Relaxed structures from a DFT study of the aqueous cleavage of the Y-O bond of Y(OH)2(H2O)-OY(OH)2(H2O) (a cluster model of Y2O3) by acid hydrolysis with H3O⁺; 3 further explicit waters, hydrolysis

They can include metastable forms and fragments. Learned potentials proposed many of the starting structures.

The reactants' complex (17 H, 11 O and 2 Y atoms, charge +1, singlet), relaxed in B3LYP-D4 in a continuum of water:
30
pbc="F F F"
O 1.663 -1.365 -0.857
Y 1.965 0.82 -0.844
O 3.778 1.64 -1.6
O 2.362 1.068 1.444
O -0.068 1.554 -0.257
Y -1.31 0.448 1.281
O -2.776 1.905 1.714
O -2.34 -0.456 -0.721
O -0.081 -1.632 1.073
O -0.464 -1.35 -2.448
O 0.941 0.902 -3.032
O 0.245 0.833 2.824
O -2.701 -1.153 2.457
H 2.344 -2.043 -0.964
H 4.171 2.473 -1.887
H -3.025 -1.129 -0.588
H 3.105 0.626 1.879
H -3.52 2.44 2.005
H -1.705 -0.839 -1.385
H 0.365 -1.907 1.888
H 0.636 -1.609 0.361
H 0.344 -1.535 -1.883
H -0.571 1.999 -0.955
H -0.609 -2.133 -2.999
H 0.34 0.118 -3.078
H 1.531 0.836 -3.798
H 0.136 1.578 3.431
H 1.531 0.977 2.068
H -2.649 -2.1 2.253
H -3.639 -0.965 2.616

The products' complex (17 H, 11 O and 2 Y atoms, charge +1, singlet), relaxed in B3LYP-D4 in a continuum of water:
30
pbc="F F F"
O -0.104 -0.318 2.686
Y -0.431 -1.798 0.912
O 1.655 -1.625 0.245
O -0.71 -3.632 1.916
O -2.129 -0.235 0.476
Y 0.822 1.97 -0.208
O 1.462 3.856 -0.845
O 0.12 2.082 1.884
O -1.233 1.648 -1.041
O -1.083 -0.258 -2.823
O -1.162 -2.418 -1.257
O 1.396 0.18 -1.7
O 2.595 0.74 0.857
H 0.607 -0.496 3.319
H 2.247 -2.386 0.169
H -0.66 2.608 2.107
H -1.445 -4.064 2.37
H 1.714 4.749 -1.098
H -0.018 0.682 2.406
H -1.845 2.39 -1.147
H -1.84 0.551 -0.113
H -1.516 -0.111 -3.676
H -2.532 0.156 1.266
H -1.272 0.544 -2.24
H -1.185 -1.668 -1.915
H -0.685 -3.144 -1.688
H 0.647 -0.041 -2.297
H 1.538 -0.629 -1.13
H 2.357 -0.236 0.755
H 2.689 0.903 1.808
